Relaxed structures: amorphous SiO2/HfO2 with an oxide layer of 50% Te and 50% V

Each slab has the added oxide between SiO2 below and HfO2 above. Learned potentials melted, quenched and relaxed it. DFT then relaxed only its middle, for up to 12 steps.

A slab (Hf24O114Si24Te4V4), relaxed in r2SCAN:
170
Lattice="10.5 0 0 0 10.5 0 0 0 30" pbc="T T F"
O 7.592 0.254 5.223
O 5.003 0.852 5.214
O 8.409 8.034 5.228
O 10.147 10.115 5.449
O 2.281 0.068 5.5
O 7.334 5.437 5.601
O 4.732 4.597 5.663
O 6.743 2.852 5.769
Si 8.635 9.6 5.751
Si 6.46 1.243 5.883
O 2.041 4.934 5.937
Si 3.574 0.929 6.012
O 3.147 2.494 5.967
O 9.927 5.965 6.034
Si 8.407 6.592 6.059
Si 6.264 4.363 6.218
Si 3.355 4.049 6.352
Si 0.918 10.482 6.398
Si 0.693 5.272 6.804
O 0.814 1.424 7.12
O 8.428 9.501 7.36
O 3.861 0.274 7.487
O 6.341 0.931 7.476
O 0.218 3.897 7.469
O 7.872 6.981 7.551
O 0.94 9.397 7.602
O 5.873 8.886 7.667
O 6.105 4.55 7.85
O 3.555 4.084 7.977
O 1.153 6.205 8.032
Si 7.405 8.448 8.055
Si 5.293 10.36 8.128
Si 0.314 2.493 8.21
O 9.287 2.164 8.604
Si 4.897 4.13 8.891
Si 0.532 9.503 9.178
O 1.167 2.61 9.612
O 5.32 2.743 9.638
Si 1.095 6.618 9.571
O 9.711 10.339 9.617
O 0.297 8.007 9.687
O 7.346 8.535 9.694
O 5.247 10.19 9.716
Si 8.993 1.262 9.922
O 1.8 10.163 9.931
O 4.685 5.178 10.067
O 7.422 1.205 10.248
O 2.561 6.731 10.26
O 0.186 5.556 10.359
O 4.985 7.67 10.55
Si 5.974 8.926 10.492
Si 6.311 2.25 10.836
Si 4.037 6.416 10.846
O 9.717 1.966 11.203
Si 0.756 2.489 11.208
O 7.12 3.511 11.443
Si 2.026 10.325 11.522
O 3.579 10.088 11.82
O 1.676 1.366 11.932
O 5.447 1.527 12.004
Si 0.102 5.306 11.95
O 6.136 9.488 12.003
O 0.856 3.852 12.099
O 9.037 5.2 12.334
O 1.073 9.236 12.263
O 3.964 6.041 12.433
Si 4.986 0.053 12.478
Si 7.72 4.326 12.705
O 0.796 6.544 12.755
O 6.57 5.423 13.113
Si 1.085 8.046 13.39
O 8.148 3.346 13.904
O 4.538 3.651 13.912
Te 4.897 5.492 14.036
O 2.601 8.195 13.974
O 4.658 10.463 14.059
O 10.495 8.333 14.536
O 5.196 7.936 14.777
V 3.954 8.96 14.832
Te 3.379 2.331 15.046
Te 8.747 7.505 15.12
V 8.841 2.933 15.507
O 8.667 1.291 15.807
O 7.019 6.211 15.797
O 10.434 3.392 15.868
O 8.081 9.013 15.875
O 2.649 3.715 15.997
O 3.143 6.469 16.125
O 4.896 2.089 16.213
O 2.067 1.26 16.388
O 3.491 9.474 16.365
O 8.036 3.839 16.668
O 9.554 6.834 16.721
O 5.162 4.905 17.422
V 6.368 6.052 17.353
Hf 8.42 10.494 17.39
O 6.381 0.284 17.536
O 1.111 5.12 17.527
V 2.335 6.372 17.503
O 10.418 9.832 17.457
Hf 1.431 2.898 17.556
Hf 1.915 10.102 17.648
O 1.497 7.878 17.702
Hf 9.49 4.968 17.756
O 5.743 7.543 17.866
Te 4.955 1.321 18.006
O 7.586 5.498 18.546
O 10.153 3.292 18.566
Hf 10.131 8.053 18.7
O 8.538 1.295 18.813
O 2.9 3.39 18.845
O 1.732 1.145 18.919
O 3.412 6.209 18.915
O 8.37 8.98 18.891
O 5.628 2.759 19.02
O 3.293 9.255 19.067
O 9.703 6.196 19.387
Hf 4.521 4.5 19.485
Hf 4.737 7.866 19.644
O 0.582 8.956 20.13
Hf 9.238 2.368 20.323
O 5.781 6.027 20.279
O 5.934 9.255 20.333
Hf 7.825 5.897 20.646
Hf 2.418 2.381 20.727
O 0.557 2.562 20.849
Hf 7.778 9.483 20.82
Hf 2.332 9.379 20.89
O 8.509 4.118 21.099
O 3.697 3.937 21.208
O 3.254 0.642 21.253
O 8.786 0.64 21.316
O 8.504 7.677 21.281
O 3.518 7.836 21.267
O 2.221 2.4 22.949
O 2.217 9.395 22.949
O 7.47 2.403 22.96
O 2.219 5.904 22.953
O 7.466 5.905 22.966
O 7.464 9.399 22.962
O 4.749 5.899 23.147
O 4.75 2.399 23.15
O 9.997 2.401 23.154
O 9.995 5.901 23.154
O 4.746 9.396 23.155
O 9.993 9.396 23.158
Hf 3.636 0.647 23.432
Hf 8.885 0.648 23.444
Hf 3.635 4.148 23.432
Hf 8.883 4.149 23.447
Hf 3.632 7.647 23.435
Hf 8.879 7.649 23.448
Hf 0.975 2.397 24.537
Hf 6.22 2.397 24.544
Hf 0.969 5.897 24.54
Hf 6.214 5.898 24.547
Hf 0.973 9.395 24.539
Hf 6.218 9.396 24.547
O 2.268 0.645 24.903
O 7.515 0.65 24.915
O 2.268 4.144 24.906
O 7.514 4.146 24.921
O 2.268 7.65 24.913
O 7.514 7.653 24.927
O 5.073 0.649 24.966
O 10.328 0.649 24.966
O 5.071 4.151 24.963
O 10.327 4.151 24.968
O 5.071 7.645 24.966
O 10.326 7.645 24.971

A slab (Hf24O114Si24Te4V4), relaxed in r2SCAN:
170
Lattice="10.5 0 0 0 10.5 0 0 0 30" pbc="T T F"
O 1.678 7.81 5.161
O 2.26 10.498 5.393
O 1.025 2.388 5.603
O 9.948 6.637 5.626
O 1.518 5.007 5.658
O 4.038 8.484 5.813
O 7.526 5.428 5.932
Si 1.042 6.544 5.942
Si 2.509 8.99 5.919
Si 2.102 1.363 6.268
O 3.497 2.172 6.258
O 5.747 3.474 6.333
O 5.216 6.1 6.293
O 5.687 0.768 6.418
Si 0.705 3.779 6.378
O 9.637 4.157 6.351
Si 9.001 5.64 6.48
Si 6.244 4.941 6.779
Si 4.938 7.596 6.821
Si 4.978 2.168 6.873
O 6.199 8.6 7.093
O 1.365 6.654 7.541
O 2.074 9.091 7.471
Si 6.011 10.142 7.56
O 1.629 1.094 7.817
O 0.963 3.523 7.98
O 8.922 6.267 7.972
O 7.383 0.137 8.227
O 4.189 7.248 8.189
O 9.574 1.588 8.277
O 6.573 4.87 8.386
O 4.911 2.234 8.516
Si 1.471 7.997 8.467
Si 0.591 2.062 8.62
O 4.709 10.22 8.585
O 10.448 8.305 8.894
Si 8.236 1.189 9.096
O 7.472 2.575 9.322
Si 9.504 7.035 9.269
Si 4.63 1.004 9.546
Si 6.986 4.045 9.734
Si 3.904 7.349 9.76
O 2.362 7.865 9.812
O 0.646 2.107 10.235
O 10.375 5.974 10.174
O 8.335 7.664 10.221
O 8.61 0.412 10.448
O 3.273 1.061 10.462
O 8.216 4.695 10.548
O 4.089 5.935 10.473
O 4.94 8.371 10.492
O 5.837 0.861 10.621
O 5.805 3.989 10.812
O 3.244 3.609 11.117
Si 9.542 5.187 11.335
Si 4.444 4.685 11.424
Si 3.209 2.104 11.751
Si 0.369 2.363 11.813
Si 8.277 7.722 11.854
Si 8.649 0.294 12.041
O 10.301 3.894 11.985
Si 5.298 8.299 12.069
Si 5.737 0.75 12.229
O 6.726 7.604 12.309
O 9.083 6.39 12.376
O 8.822 9.197 12.39
O 9.864 1.268 12.498
O 1.791 2.006 12.549
O 7.282 0.902 12.731
O 4.535 1.767 12.691
O 4.062 7.524 12.749
O 5.277 9.782 12.703
O 4.53 5.024 12.996
O 1.769 6.067 13.435
V 3.095 6.712 13.98
O 2.727 8.098 15.04
Te 5.261 4.493 15.122
O 6.624 6.12 15.153
Te 1.132 9.565 15.245
O 3.853 5.875 15.42
O 2.757 0.776 15.521
O 6.929 2.459 15.485
O 10.464 8.061 15.575
O 10.45 0.508 15.883
O 3.887 3.214 15.895
Te 6.664 0.758 16.044
O 9.779 5.359 15.99
V 3.387 1.741 16.697
V 10.02 6.726 16.744
V 6.618 6.672 16.773
O 8.266 7.343 16.808
Te 10.307 2.164 16.919
O 1.543 2.834 16.929
O 5.285 7.718 16.869
O 5.063 1.048 17.038
O 5.681 4.973 17.008
O 1.845 9.29 16.977
Hf 3.166 7.533 17.065
O 1.479 6.35 17.204
O 7.886 0.755 17.495
O 2.896 1.1 18.389
O 10.488 1.044 18.517
O 3.574 6.121 18.568
O 9.927 6.265 18.565
O 6.95 6.124 18.674
O 3.423 3.66 18.833
O 10.287 3.695 18.775
Hf 1.732 4.889 18.764
O 3.219 8.648 18.778
O 7.064 8.897 18.86
O 10.375 8.938 18.858
O 6.93 3.549 18.994
Hf 8.626 10.015 19.012
Hf 5.189 4.78 19.087
Hf 1.68 10.017 19.054
Hf 8.551 4.849 19.31
O 5.106 1.108 20.193
Hf 3.377 2.134 20.247
O 1.575 6.25 20.211
O 8.503 1.064 20.281
Hf 10.34 7.479 20.335
Hf 6.823 7.603 20.318
Hf 6.731 2.133 20.425
Hf 10.445 2.268 20.36
Hf 3.513 7.448 20.377
O 1.598 0.961 20.537
O 5.195 6.212 20.496
O 1.574 3.539 20.676
O 8.604 6.28 20.686
O 5.096 3.559 20.816
O 1.635 8.761 20.778
O 8.685 8.823 20.81
O 8.742 3.552 20.861
O 5.097 8.674 20.854
O 3.375 2.381 22.468
O 6.878 2.381 22.469
O 10.378 2.383 22.471
O 3.377 7.631 22.456
O 6.875 7.634 22.457
O 10.378 7.637 22.455
O 3.377 4.905 22.662
O 6.878 4.906 22.661
O 10.378 4.908 22.651
O 3.376 10.158 22.651
O 6.877 10.158 22.655
O 10.377 10.162 22.653
Hf 1.626 9.043 22.939
Hf 5.125 9.042 22.937
Hf 8.627 9.044 22.938
Hf 1.626 3.791 22.951
Hf 5.127 3.791 22.953
Hf 8.628 3.79 22.953
Hf 3.377 1.124 24.047
Hf 6.877 1.123 24.049
Hf 3.377 6.38 24.044
Hf 6.878 6.38 24.043
Hf 10.378 6.378 24.038
Hf 10.377 1.124 24.051
O 1.628 2.417 24.424
O 5.126 2.417 24.422
O 8.626 2.417 24.425
O 1.626 7.67 24.409
O 5.125 7.671 24.41
O 8.623 7.67 24.407
O 1.622 5.23 24.473
O 5.128 5.23 24.476
O 8.631 5.231 24.473
O 1.627 10.474 24.469
O 5.125 10.475 24.467
O 8.627 10.475 24.471

A slab (Hf24O114Si24Te4V4), relaxed in r2SCAN:
170
Lattice="10.5 0 0 0 10.5 0 0 0 30" pbc="T T F"
O 0.426 2.668 5.215
O 3.056 2.138 5.337
O 5.72 2.302 5.28
O 8.345 2.953 5.367
O 6.562 4.777 5.846
Si 6.883 3.196 5.975
Si 4.426 1.811 6.128
Si 9.728 3.36 6.076
Si 1.737 2.535 6.171
O 10.031 4.957 6.201
O 4.343 6.039 6.17
O 3.531 8.483 6.248
O 1.696 6.511 6.349
O 4.562 0.267 6.505
Si 3.181 6.99 6.75
O 1.871 3.975 6.939
Si 5.746 5.693 6.895
Si 0.891 5.282 7.041
O 1.403 1.349 7.247
O 6.633 6.939 7.383
Si 4.098 9.515 7.371
O 4.299 2.592 7.551
O 6.863 2.815 7.57
O 9.836 2.84 7.63
O 9.449 0.381 8.105
Si 0.095 1.511 8.203
O 5.412 4.876 8.256
O 5.341 8.984 8.26
Si 5.512 3.273 8.37
O 3.284 7.019 8.385
O 7.892 8.933 8.432
O 2.936 9.624 8.523
O 0.522 5.616 8.579
Si 6.588 8.017 8.587
O 7.132 0.884 9.029
Si 8.338 10.337 9.079
Si 2.788 8.209 9.397
O 0.497 1.506 9.795
O 5.505 2.738 9.875
O 1.352 7.655 9.953
Si 0.869 6.086 10.098
O 6.346 7.54 10.115
Si 6.686 1.721 10.325
O 3.79 8.264 10.643
O 8.971 10.473 10.585
O 1.998 5.177 10.864
O 7.806 2.692 11.007
O 10.041 5.918 11.02
Si 10.369 0.695 11.071
O 6.201 0.521 11.226
Si 5.195 7.783 11.251
O 0.67 9.888 11.646
O 5.032 6.313 11.931
O 7.712 5.216 12.044
Si 9.01 6.218 12.234
O 8.9 7.86 12.212
O 3.395 3.344 12.296
Si 7.529 3.591 12.341
Si 2.219 4.486 12.331
O 10.297 1.636 12.363
O 5.546 8.873 12.378
Si 5.677 10.461 12.625
O 6.004 3.169 12.808
V 10.284 8.873 12.817
O 4.377 0.926 12.878
O 0.804 3.941 12.858
Si 4.492 2.513 13.203
O 0.874 7.874 13.341
O 8.685 3.291 13.421
O 2.828 5.62 13.385
Si 10.254 2.832 13.458
O 6.799 0.337 13.722
Te 4.734 5.604 13.658
O 9.478 5.958 13.793
O 9.704 9.811 14.21
O 4.979 7.126 14.594
O 4.228 2.735 14.762
O 0.156 2.568 14.987
O 4.933 9.522 15.124
V 9.132 6.35 15.475
Te 6.277 0.184 15.617
O 7.535 9.127 15.624
O 7.495 6.478 15.695
Si 9.172 9.434 15.717
O 9.784 7.922 15.957
O 9.864 5.192 16.43
Hf 5.821 7.79 16.373
O 8.203 3.131 16.486
O 5.679 4.205 16.523
O 2.148 4.07 16.558
O 9.416 0.036 16.827
Hf 3.828 2.997 16.772
Hf 0.348 3.434 16.775
O 3.929 7.237 16.947
Te 2.428 8.324 16.975
O 2.74 1.381 17.187
O 5.567 1.882 17.443
V 6.842 3.297 17.365
O 5.762 9.6 17.459
O 1.317 7.163 17.884
O 6.279 6.725 18.052
O 0.299 2.104 18.372
O 3.115 9.2 18.546
O 7.656 1.864 18.693
O 3.976 3.671 18.766
O 7.115 4.355 18.829
Hf 9.351 0.596 18.868
Hf 2.197 0.691 18.93
O 0.672 4.635 18.886
Hf 6.023 0.508 18.992
O 7.766 9.821 19.007
O 0.549 9.927 18.964
Te 2.328 5.595 19.179
V 6.01 5.845 19.52
O 4.103 0.858 19.583
O 4.48 6.654 19.91
O 9.436 7.456 19.922
O 2.087 2.038 20.435
Hf 0.402 3.258 20.414
O 2.051 7.144 20.41
Hf 0.495 8.493 20.424
Hf 3.872 8.522 20.439
O 9.368 1.907 20.509
Hf 4.128 2.771 20.508
Hf 7.638 3.138 20.462
O 6.999 6.634 20.54
Hf 7.85 8.488 20.459
O 5.733 9.383 20.643
O 6.021 1.868 20.656
O 5.726 4.415 20.89
O 2.318 4.524 20.879
O 9.247 4.401 20.972
O 2.296 9.706 20.951
O 9.371 9.784 20.982
O 0.542 3.294 22.58
O 4.044 3.294 22.576
O 7.552 3.292 22.58
O 0.541 8.545 22.569
O 4.043 8.546 22.57
O 7.547 8.541 22.572
O 0.541 0.572 22.763
O 4.046 0.572 22.765
O 7.545 0.569 22.761
O 0.54 5.819 22.771
O 4.041 5.819 22.773
O 7.544 5.818 22.772
Hf 2.291 9.958 23.05
Hf 9.293 9.952 23.049
Hf 2.289 4.705 23.062
Hf 5.792 4.707 23.063
Hf 9.292 4.701 23.066
Hf 5.794 9.955 23.053
Hf 0.541 2.037 24.159
Hf 4.045 2.041 24.158
Hf 7.545 2.034 24.159
Hf 0.54 7.293 24.155
Hf 4.04 7.294 24.156
Hf 7.543 7.291 24.158
O 2.294 3.332 24.533
O 5.792 3.333 24.533
O 9.293 3.329 24.541
O 2.289 8.585 24.522
O 5.788 8.587 24.528
O 9.292 8.584 24.527
O 2.292 0.891 24.578
O 5.797 0.89 24.581
O 9.291 0.885 24.579
O 2.289 6.144 24.586
O 5.792 6.146 24.585
O 9.29 6.142 24.589

A slab (Hf24O114Si24Te4V4), relaxed in r2SCAN:
170
Lattice="10.5 0 0 0 10.5 0 0 0 30" pbc="T T F"
O 8.34 2.939 5.113
O 9.342 5.638 5.353
O 2.795 9.296 5.543
O 4.373 0.968 5.701
O 0.444 3.66 5.711
O 0.24 7.899 5.677
Si 9.357 4.074 5.799
O 2.63 5.498 5.818
O 7.881 7.636 6.074
O 5.598 9.187 6.123
O 5.832 3.13 6.242
Si 9.432 7.019 6.22
Si 4.148 9.952 6.249
O 2.979 3.093 6.318
Si 1.805 4.212 6.443
O 5.072 6.774 6.411
Si 1.552 8.604 6.416
Si 4.413 2.364 6.55
Si 7.42 2.819 6.521
Si 6.339 7.835 6.688
Si 3.541 6.37 6.866
O 8.438 3.956 7.197
O 2.469 7.542 7.281
O 0.802 9.751 7.28
O 7.462 1.465 7.455
O 9.897 6.681 7.76
O 3.784 10.035 7.841
O 1.189 4.68 7.9
O 4.423 2.023 8.138
O 3.766 5.393 8.141
O 6.7 7.83 8.265
Si 0.62 0.262 8.519
O 9.77 1.144 8.505
O 1.883 1.278 8.52
Si 3.447 0.871 8.703
Si 0.252 5.694 8.761
Si 8.202 1.289 8.909
O 7.851 2.631 9.727
Si 4.171 5.469 9.711
O 1.104 6.721 9.65
O 5.733 5.85 9.755
Si 6.56 7.237 9.754
O 0.746 9.833 9.827
O 9.796 4.991 9.868
O 7.972 0.055 9.984
O 3.833 0.625 10.227
O 3.958 4.008 10.392
O 7.969 6.803 10.392
O 3.43 6.631 10.588
O 5.812 8.393 10.601
Si 8.872 5.623 11.058
Si 1.873 6.773 11.058
Si 7.599 2.873 11.31
Si 0.883 9.67 11.414
Si 8.349 0.024 11.601
O 6.03 2.82 11.626
O 8.117 4.34 11.699
Si 3.559 0.633 11.811
Si 4.584 3.49 11.806
O 1.461 8.191 11.757
O 1.983 0.221 12.017
O 1.533 5.49 11.986
O 9.86 9.966 11.967
O 8.308 1.599 12.074
Si 5.784 8.905 12.135
O 3.697 2.198 12.338
O 9.594 6.417 12.27
O 7.262 9.595 12.379
O 4.638 10.042 12.377
O 4.687 4.861 12.701
O 5.6 7.536 13.037
Si 4.747 6.254 13.603
O 3.191 6.76 13.774
O 0.211 3.86 13.93
Te 1.857 4.995 13.856
Te 9.335 7.042 14.11
Te 0.544 1.961 14.17
O 2.847 9.409 14.402
O 0.828 6.512 14.524
O 8.418 5.687 14.768
O 5.257 5.725 15.041
O 2.119 2.241 15.121
V 2.275 8.087 15.069
O 9.861 1.498 15.478
O 0.755 8.836 15.884
O 2.683 4.793 16.071
O 8.109 8.42 16.112
O 3.243 7.707 16.347
O 8.024 2.868 16.694
Te 4.26 5.574 16.724
O 4.339 0.908 16.995
Hf 3.06 2.289 16.98
O 1.687 0.62 17.336
V 9.227 2.038 17.262
O 4.683 3.765 17.27
V 0.646 9.832 17.331
O 7.051 0.208 17.374
V 7.732 9.135 17.508
O 9.566 10.494 17.481
O 0.047 3.128 17.582
O 6.163 8.511 18.175
Hf 5.331 0.08 18.514
O 0.97 8.74 18.658
O 8.713 8.556 18.946
O 3.086 2.525 18.965
O 8.786 2.211 19.111
O 3.603 5.649 19.14
O 5.817 1.98 19.229
O 6.071 5.519 19.186
O 0.88 5.576 19.161
O 8.898 5.587 19.199
O 3.91 9.11 19.212
Hf 4.938 3.787 19.486
Hf 10.1 3.931 19.454
Hf 10.276 7.219 19.533
Hf 4.978 7.285 19.531
O 6.488 10.441 20.288
O 1.256 0.329 20.416
Hf 7.468 1.881 20.612
Hf 2.427 9.232 20.632
O 1.147 3.633 20.711
Hf 2.301 5.541 20.674
Hf 7.519 5.506 20.682
Hf 2.332 1.921 20.756
O 6.513 7.434 20.793
Hf 7.833 9.088 20.775
O 6.468 3.727 20.878
O 1.27 7.427 20.86
O 3.713 3.862 21.147
O 8.82 0.316 21.209
O 3.675 0.375 21.204
O 8.941 3.858 21.151
O 3.761 7.266 21.155
O 9.065 7.306 21.18
O 2.533 2.07 22.821
O 7.785 2.069 22.811
O 2.534 5.568 22.822
O 7.786 5.569 22.811
O 2.533 9.071 22.822
O 7.784 9.07 22.812
O 5.059 2.065 23.016
O 10.312 2.066 23.012
O 5.059 5.564 23.015
O 10.313 5.566 23.009
O 5.059 9.065 23.016
O 10.311 9.065 23.013
Hf 3.946 0.316 23.308
Hf 9.198 0.315 23.296
Hf 3.946 3.814 23.308
Hf 9.198 3.816 23.296
Hf 3.947 7.315 23.307
Hf 9.199 7.315 23.296
Hf 1.281 2.064 24.404
Hf 6.535 2.064 24.398
Hf 1.281 5.564 24.403
Hf 6.535 5.564 24.397
Hf 1.281 9.064 24.404
Hf 6.535 9.064 24.398
O 0.135 0.315 24.824
O 2.575 0.318 24.781
O 5.388 0.314 24.829
O 7.828 0.318 24.768
O 0.134 3.816 24.826
O 2.575 3.815 24.779
O 5.388 3.815 24.829
O 7.828 3.817 24.767
O 0.134 7.314 24.826
O 2.576 7.317 24.778
O 5.388 7.314 24.829
O 7.827 7.316 24.766

A slab (Hf24O114Si24Te4V4), relaxed in r2SCAN:
170
Lattice="10.5 0 0 0 10.5 0 0 0 30" pbc="T T F"
O 6.88 1.986 5.272
O 9.453 3.037 5.261
O 0.9 5.006 5.365
O 8.8 5.603 5.486
O 7.811 8.13 5.507
O 8.746 0.333 5.645
O 3.539 5.602 5.663
Si 8.409 1.913 5.848
O 6.226 5.941 5.765
O 4.389 0.881 5.924
Si 9.922 4.499 5.881
O 1.839 7.519 5.875
O 4.967 3.49 5.97
Si 2.026 5.938 6.129
Si 7.684 6.596 6.108
Si 5.539 1.998 6.194
O 10.185 8.838 6.194
O 2.057 10.131 6.176
Si 4.941 5.082 6.281
Si 8.664 9.329 6.255
Si 1.22 8.806 6.618
Si 3.386 0.126 6.965
O 8.416 2.32 7.419
O 10.035 4.465 7.51
O 5.978 1.661 7.74
O 1.813 5.718 7.729
O 7.998 6.759 7.723
O 3.985 9.291 7.651
O 8.048 9.364 7.775
O 4.933 5.23 7.885
O 3.024 1.074 8.209
O 1.264 8.725 8.24
O 1.68 3.224 8.307
Si 0.859 4.606 8.424
O 5.887 7.891 8.434
Si 7.259 2.281 8.534
Si 7.469 8.053 8.575
Si 4.512 8.521 8.952
Si 2.795 2.374 9.089
O 6.743 3.703 9.138
Si 5.253 4.359 9.199
O 4.158 3.186 9.335
O 10.171 10.381 9.444
O 3.568 7.307 9.479
O 7.864 1.377 9.719
Si 0.806 9.209 9.737
O 0.49 4.909 9.956
O 7.764 8.176 10.145
O 4.844 9.476 10.225
Si 9.186 0.737 10.396
O 2.231 1.993 10.536
O 5.108 5.351 10.469
O 0.042 7.936 10.463
Si 3.915 6.409 10.792
O 1.87 9.699 10.832
O 10.06 1.928 11.065
O 2.629 5.602 11.314
Si 1.116 5.066 11.441
Si 1.069 2.123 11.619
Si 7.862 8.85 11.614
O 8.615 10.277 11.567
Si 4.867 8.999 11.779
O 4.425 7.439 11.923
Si 10.368 7.63 12.049
O 1.111 3.641 12.215
O 0.209 6.067 12.315
O 6.412 9.075 12.303
O 8.809 7.869 12.5
O 3.866 9.891 12.664
O 1.36 1.082 12.824
V 2.036 9.901 12.895
O 0.822 8.554 12.968
O 5.008 5.579 14.339
O 2.193 9.907 14.51
O 9.289 0.836 14.729
Te 6.845 4.913 14.784
Te 10.166 2.563 14.936
Te 4.476 0.594 15.438
O 8.742 3.573 15.486
O 7.573 6.525 15.506
O 2.322 6.636 15.559
O 5.695 1.969 15.706
V 3.823 5.809 15.673
Te 8.828 9.85 15.883
O 0.064 9.407 16.348
O 3.537 4.286 16.355
O 6.268 4.375 16.418
O 5.394 9.723 16.351
O 0.595 2.115 16.502
O 10.002 6.638 16.532
O 4.74 6.727 16.722
O 3.535 1.439 16.881
Si 8.45 6.698 16.92
Hf 1.124 7.757 16.865
O 8.591 0.592 17.289
Hf 4.99 3.168 17.404
O 2.792 8.795 17.396
O 8.106 8.188 17.571
Hf 4.758 8.427 17.818
Hf 1.853 1.918 18.046
O 8.018 5.566 17.974
O 6.509 2.094 18.38
V 7.764 1.07 18.766
O 3.502 3.045 18.889
O 0.862 7.652 18.898
O 0.988 3.371 18.998
O 5.809 4.349 19.018
O 4.26 10.039 19.062
O 1.345 0.277 19.15
O 5.961 7.384 19.222
O 6.87 10.196 19.166
O 3.497 7.259 19.253
V 7.408 5.113 19.591
Hf 2.526 8.988 19.611
Hf 7.694 8.362 19.768
O 9.041 1.291 19.901
O 8.25 3.857 20.001
O 8.643 6.6 20.246
O 9.393 9.086 20.484
Hf 2.03 3.719 20.591
Hf 0.015 7.17 20.719
Hf 5.103 0.141 20.85
Hf 0.052 0.303 20.783
Hf 5.141 3.386 20.78
Hf 4.702 6.888 20.823
O 3.761 4.96 20.936
O 3.908 1.825 21.014
O 1.096 5.472 21.144
O 6.428 1.79 21.205
O 6.38 5.442 21.189
O 3.878 8.844 21.199
O 1.214 8.922 21.229
O 1.188 1.941 21.298
O 6.522 8.924 21.296
O 5.235 0.14 22.908
O 10.484 0.138 22.904
O 5.234 3.638 22.908
O 10.483 3.633 22.9
O 5.234 7.138 22.907
O 10.482 7.136 22.9
O 2.515 0.137 23.099
O 7.765 0.142 23.102
O 2.514 3.639 23.095
O 7.763 3.64 23.102
O 2.514 7.137 23.1
O 7.763 7.141 23.107
Hf 1.4 1.887 23.381
Hf 6.649 1.891 23.391
Hf 1.401 5.386 23.382
Hf 6.652 5.39 23.392
Hf 1.401 8.887 23.384
Hf 6.652 8.892 23.39
Hf 3.987 0.137 24.491
Hf 9.239 0.14 24.491
Hf 3.985 3.637 24.491
Hf 9.239 3.637 24.489
Hf 3.988 7.136 24.492
Hf 9.241 7.138 24.492
O 0.037 1.888 24.86
O 2.842 1.89 24.907
O 5.285 1.887 24.868
O 8.094 1.891 24.916
O 0.037 5.386 24.857
O 2.842 5.387 24.913
O 5.286 5.389 24.866
O 8.096 5.388 24.918
O 0.037 8.883 24.86
O 2.843 8.888 24.913
O 5.285 8.887 24.863
O 8.095 8.894 24.917
